Relaxed structures: Cmcm VB(111) on Fm-3m Cu(111)

4 cells of VB(111) on 12 of Cu(111), with [11-2] along [10-1]; the film is strained by −2.2% and −3.3% in the plane and +0.8% along its normal. The learned potential PET-MAD placed the film on the substrate, for up to three pairs of terminations. DFT then relaxed up to 6 Å on each side of the interface, with the rest of the substrate held and the rest of the film rigid, and the same atoms of each slab alone.

The interface (48 B, 72 Cu and 48 V atoms), relaxed in r2SCAN+rVV10:
168
Lattice="-5.0479 0 0 0 -13.1148 0 0 0 38.4" pbc="T T F"
Cu -3.785 -12.391 7.699
Cu -1.261 -12.391 7.699
Cu -5.047 -10.205 7.699
Cu -2.523 -10.205 7.699
Cu -3.785 -8.019 7.699
Cu -1.261 -8.019 7.699
Cu -5.047 -5.834 7.699
Cu -2.523 -5.834 7.699
Cu -3.785 -3.648 7.699
Cu -1.261 -3.648 7.699
Cu -5.047 -1.462 7.699
Cu -2.523 -1.462 7.699
Cu -2.524 -11.663 9.726
Cu 0 -11.663 9.726
Cu -3.786 -9.477 9.726
Cu -1.262 -9.477 9.726
Cu -2.524 -7.291 9.726
Cu 0 -7.291 9.726
Cu -3.786 -5.106 9.726
Cu -1.262 -5.106 9.726
Cu -2.524 -2.92 9.726
Cu 0 -2.92 9.726
Cu -3.786 -0.734 9.726
Cu -1.262 -0.734 9.726
Cu -5.043 -13.113 11.759
Cu -2.519 -13.113 11.759
Cu -3.781 -10.927 11.759
Cu -1.257 -10.927 11.759
Cu -5.043 -8.741 11.759
Cu -2.519 -8.741 11.759
Cu -3.781 -6.555 11.759
Cu -1.257 -6.555 11.759
Cu -5.043 -4.369 11.759
Cu -2.519 -4.369 11.759
Cu -3.781 -2.184 11.759
Cu -1.257 -2.184 11.759
Cu -3.72 -12.405 13.773
Cu -1.211 -12.408 13.804
Cu -2.533 -10.191 13.789
Cu -0.02 -10.206 13.803
Cu -3.85 -8.009 13.845
Cu -1.319 -7.979 13.821
Cu -2.582 -5.855 13.821
Cu -0.044 -5.831 13.811
Cu -1.268 -3.654 13.783
Cu -3.753 -3.648 13.793
Cu -4.988 -1.421 13.809
Cu -2.461 -1.46 13.86
Cu -5.039 -2.901 15.699
Cu -4.878 -11.759 15.777
Cu -2.397 -11.681 15.792
Cu -3.801 -9.53 15.843
Cu -1.3 -9.382 15.805
Cu -1.422 -5.149 15.82
Cu -3.909 -5.121 15.863
Cu -2.504 -2.915 15.944
Cu -2.731 -7.345 15.996
Cu -0.165 -7.246 15.971
Cu -1.113 -0.77 16.02
Cu -3.639 -0.73 15.953
Cu -0.93 -10.839 17.566
Cu -0.361 -4.153 17.658
Cu -3.471 -10.871 17.908
Cu -4.718 -8.686 17.909
Cu -2.879 -4.293 17.926
Cu -4.206 -2.137 17.859
Cu -2.308 -12.986 17.964
Cu -1.793 -6.43 17.998
Cu -4.864 -12.916 18.162
Cu -4.394 -6.235 18.182
Cu -2.137 -8.849 18.286
Cu -1.72 -2.174 18.276
B -2.831 -5.704 19.717
B -2.898 -12.212 19.758
B -0.318 -8.986 19.811
B -0.252 -2.42 19.752
V -1.125 -11.01 19.921
V -1.093 -4.462 19.943
V -3.61 -7.734 20.019
V -3.587 -1.145 20.008
V -3.682 -10.259 20.426
V -1.121 -7.021 20.399
V -3.66 -3.718 20.361
V -1.16 -0.442 20.398
B -4.464 -12.307 20.462
B -1.905 -9.04 20.49
B -4.421 -5.759 20.462
B -1.874 -2.482 20.462
B -1.975 -10.257 21.814
B -4.489 -6.97 21.829
B -1.965 -3.695 21.797
B -4.504 -0.408 21.823
V -2.747 -12.275 21.977
V -0.218 -9.008 22.001
V -2.732 -5.721 21.965
V -0.21 -2.444 21.977
V -0.266 -11.569 22.422
V -2.776 -8.294 22.422
V -0.255 -5.013 22.41
V -2.779 -1.737 22.41
B -3.546 -10.315 22.603
B -1.018 -7.033 22.595
B -3.54 -3.759 22.574
B -1.026 -0.477 22.595
B -3.609 -11.542 23.878
B -1.082 -8.259 23.883
B -3.605 -4.982 23.869
B -1.083 -1.705 23.875
V -1.848 -10.289 24.049
V -1.845 -3.731 24.038
V -4.37 -0.45 24.048
V -4.368 -7.005 24.05
V -1.896 -12.855 24.481
V -4.418 -9.575 24.483
V -1.895 -6.295 24.481
V -4.416 -3.019 24.475
B -0.13 -11.598 24.654
B -2.654 -8.319 24.654
B -0.13 -5.04 24.654
B -2.654 -1.762 24.654
B -0.198 -12.826 25.939
B -2.721 -9.547 25.939
B -0.198 -6.269 25.939
B -2.721 -2.99 25.939
V -3.49 -11.569 26.111
V -0.966 -8.291 26.111
V -3.49 -5.012 26.111
V -0.966 -1.733 26.111
V -1.011 -10.862 26.538
V -3.535 -7.583 26.538
V -1.011 -4.304 26.538
V -3.535 -1.026 26.538
B -1.776 -12.884 26.705
B -4.3 -9.605 26.705
B -1.776 -6.327 26.705
B -4.3 -3.048 26.705
B -4.368 -10.831 27.99
B -1.844 -7.552 27.99
B -4.368 -4.274 27.99
B -1.844 -0.995 27.99
V -0.083 -12.852 28.169
V -2.607 -9.573 28.169
V -0.083 -6.295 28.169
V -2.607 -3.016 28.169
V -2.654 -12.144 28.582
V -0.13 -8.865 28.582
V -2.654 -5.586 28.582
V -0.13 -2.308 28.582
B -0.893 -10.9 28.768
B -3.417 -7.621 28.768
B -0.893 -4.342 28.768
B -3.417 -1.064 28.768
B -0.963 -12.099 30.156
V -4.237 -10.852 30.169
B -3.487 -8.821 30.156
V -1.713 -7.574 30.169
B -0.963 -5.542 30.156
V -4.237 -4.295 30.169
B -3.487 -2.263 30.156
V -1.713 -1.016 30.169
V -1.752 -10.14 30.587
V -4.276 -6.862 30.587
V -1.752 -3.583 30.587
V -4.276 -0.304 30.587
B -2.575 -12.165 30.792
B -0.05 -8.887 30.792
B -2.575 -5.608 30.792
B -0.05 -2.329 30.792

The strained slab of Cmcm VB(111) alone (48 B and 48 V atoms), relaxed in r2SCAN+rVV10:
96
Lattice="-5.0479 0 0 0 -13.1148 0 0 0 24" pbc="T T F"
B -2.861 -12.252 6.491
B -0.337 -8.973 6.491
B -2.861 -5.695 6.491
B -0.337 -2.416 6.491
V -1.149 -11.005 6.639
V -3.673 -7.726 6.639
V -1.149 -4.447 6.639
V -3.673 -1.169 6.639
B -4.47 -12.321 7.098
V -3.716 -10.288 7.129
B -1.946 -9.043 7.098
V -1.192 -7.009 7.129
B -4.47 -5.764 7.098
V -3.716 -3.73 7.129
B -1.946 -2.485 7.098
V -1.192 -0.452 7.129
B -1.999 -10.259 8.502
B -4.523 -6.98 8.502
B -1.999 -3.702 8.502
B -4.523 -0.423 8.502
V -2.761 -12.292 8.687
V -0.238 -9.013 8.687
V -2.761 -5.735 8.687
V -0.238 -2.456 8.687
V -0.286 -11.585 9.109
V -2.81 -8.307 9.109
V -0.286 -5.028 9.109
V -2.81 -1.749 9.109
B -3.568 -10.329 9.302
B -1.045 -7.05 9.302
B -3.568 -3.771 9.302
B -1.045 -0.493 9.302
B -3.634 -11.554 10.58
B -1.11 -8.276 10.58
B -3.634 -4.997 10.58
B -1.11 -1.718 10.58
V -1.868 -10.302 10.745
V -4.392 -7.023 10.745
V -1.868 -3.744 10.745
V -4.392 -0.466 10.745
V -1.92 -12.869 11.182
V -4.444 -9.59 11.182
V -1.92 -6.312 11.182
V -4.444 -3.033 11.182
B -0.155 -11.613 11.356
B -2.679 -8.335 11.356
B -0.155 -5.056 11.356
B -2.679 -1.777 11.356
B -0.223 -12.841 12.642
B -2.747 -9.562 12.642
B -0.223 -6.284 12.642
B -2.747 -3.005 12.642
V -3.515 -11.585 12.814
V -0.991 -8.306 12.814
V -3.515 -5.027 12.814
V -0.991 -1.749 12.814
V -1.036 -10.877 13.241
V -3.56 -7.598 13.241
V -1.036 -4.32 13.241
V -3.56 -1.041 13.241
B -1.801 -12.899 13.407
B -4.325 -9.621 13.407
B -1.801 -6.342 13.407
B -4.325 -3.063 13.407
B -4.393 -10.847 14.693
B -1.869 -7.568 14.693
B -4.393 -4.289 14.693
B -1.869 -1.01 14.693
V -0.108 -12.868 14.872
V -2.632 -9.589 14.872
V -0.108 -6.31 14.872
V -2.632 -3.031 14.872
V -2.679 -12.159 15.284
V -0.155 -8.88 15.284
V -2.679 -5.602 15.284
V -0.155 -2.323 15.284
B -0.918 -10.915 15.471
B -3.442 -7.636 15.471
B -0.918 -4.358 15.471
B -3.442 -1.079 15.471
B -0.988 -12.115 16.859
V -4.262 -10.868 16.872
B -3.512 -8.836 16.859
V -1.738 -7.589 16.872
B -0.988 -5.557 16.859
V -4.262 -4.31 16.872
B -3.512 -2.279 16.859
V -1.738 -1.032 16.872
V -1.777 -10.156 17.29
V -4.301 -6.877 17.29
V -1.777 -3.598 17.29
V -4.301 -0.32 17.29
B -2.6 -12.181 17.495
B -0.076 -8.902 17.495
B -2.6 -5.623 17.495
B -0.076 -2.345 17.495
